Relaxed crystal structures

Mn3O5(OH) (Cm), relaxed in r2SCAN+U+rVV10:
{"group": "Cm", "cell": {"a": 14.381, "b": 2.868, "c": 4.45, "beta": 93.49}, "sites": [["Mn", "2a", 0, 0, 0], ["Mn", "2a", 0.3081, 0, 0.0377], ["Mn", "2a", 0.654, 0, 0.5017], ["O", "2a", 0.1036, 0, 0.6984], ["O", "2a", 0.212, 0, 0.2983], ["O", "2a", 0.4216, 0, 0.8316], ["O", "2a", 0.5555, 0, 0.2208], ["O", "2a", 0.7632, 0, 0.7993], ["O", "2a", 0.8669, 0, 0.273], ["H", "2a", 0.8533, 0, 0.4868]]}

PbMn2O4 (C2221), relaxed in r2SCAN+U+rVV10:
{"group": "C222_1", "cell": {"a": 3.353, "b": 10.38, "c": 9.824}, "sites": [["Pb", "4b", 0, 0.4154, 0.25], ["Mn", "8c", 0.0321, 0.149, 0.068], ["O", "4b", 0, 0.0807, 0.25], ["O", "8c", 0.5622, 0.2614, 0.0989], ["O", "4a", 0.3271, 0, 0]]}

Sr2MnO3(OH) (P21), relaxed in r2SCAN+U+rVV10:
{"group": "P2_1", "cell": {"a": 3.788, "b": 3.775, "c": 13.822, "beta": 95.04}, "sites": [["Sr", "2a", 0.7812, 0.75, 0.0967], ["Sr", "2a", 0.8752, 0.7525, 0.3683], ["Mn", "2a", 0.324, 0.2502, 0.2282], ["O", "2a", 0.2757, 0.2498, 0.0806], ["O", "2a", 0.8296, 0.2508, 0.2478], ["O", "2a", 0.3329, 0.7499, 0.2498], ["O", "2a", 0.3109, 0.2182, 0.4425], ["H", "2a", 0.463, 0.3861, 0.4809]]}

Sr2MnO3F (P4/nmm), relaxed in r2SCAN+U+rVV10:
{"group": "P4/nmm", "origin": 2, "cell": {"a": 3.767, "c": 13.452}, "sites": [["Sr", "2c", 0.25, 0.25, 0.0991], ["Sr", "2c", 0.25, 0.25, 0.3786], ["Mn", "2c", 0.25, 0.25, 0.766], ["O", "2c", 0.25, 0.25, 0.9173], ["O", "4f", 0.75, 0.25, 0.256], ["F", "2c", 0.25, 0.25, 0.5635]]}

Sr2MnO3(OH) (P21), relaxed in r2SCAN+U:
{"group": "P2_1", "cell": {"a": 3.829, "b": 3.798, "c": 13.841, "beta": 95.14}, "sites": [["Sr", "2a", 0.7818, 0.75, 0.0973], ["Sr", "2a", 0.8781, 0.7531, 0.3679], ["Mn", "2a", 0.3248, 0.2503, 0.227], ["O", "2a", 0.2759, 0.2497, 0.0805], ["O", "2a", 0.8306, 0.2509, 0.2477], ["O", "2a", 0.3347, 0.7499, 0.2504], ["O", "2a", 0.308, 0.2176, 0.4426], ["H", "2a", 0.4611, 0.3832, 0.4803]]}

Sr3Mn2O5(OH)2 (C2), relaxed in r2SCAN+U+rVV10:
{"group": "C2", "cell": {"a": 22.749, "b": 3.786, "c": 3.803, "beta": 93.48}, "sites": [["Sr", "2b", 0, 0.5, 0.5], ["Sr", "4c", 0.1703, 0.503, 0.5538], ["Mn", "4c", 0.0878, 0.0005, 0.0304], ["O", "2a", 0, -0.0001, 0], ["O", "4c", 0.0979, 0.0011, 0.5349], ["O", "4c", 0.0992, 0.5001, 0.0324], ["O", "4c", 0.2151, 0.9678, 0.1572], ["H", "4c", 0.2383, 0.1354, 0.0267]]}
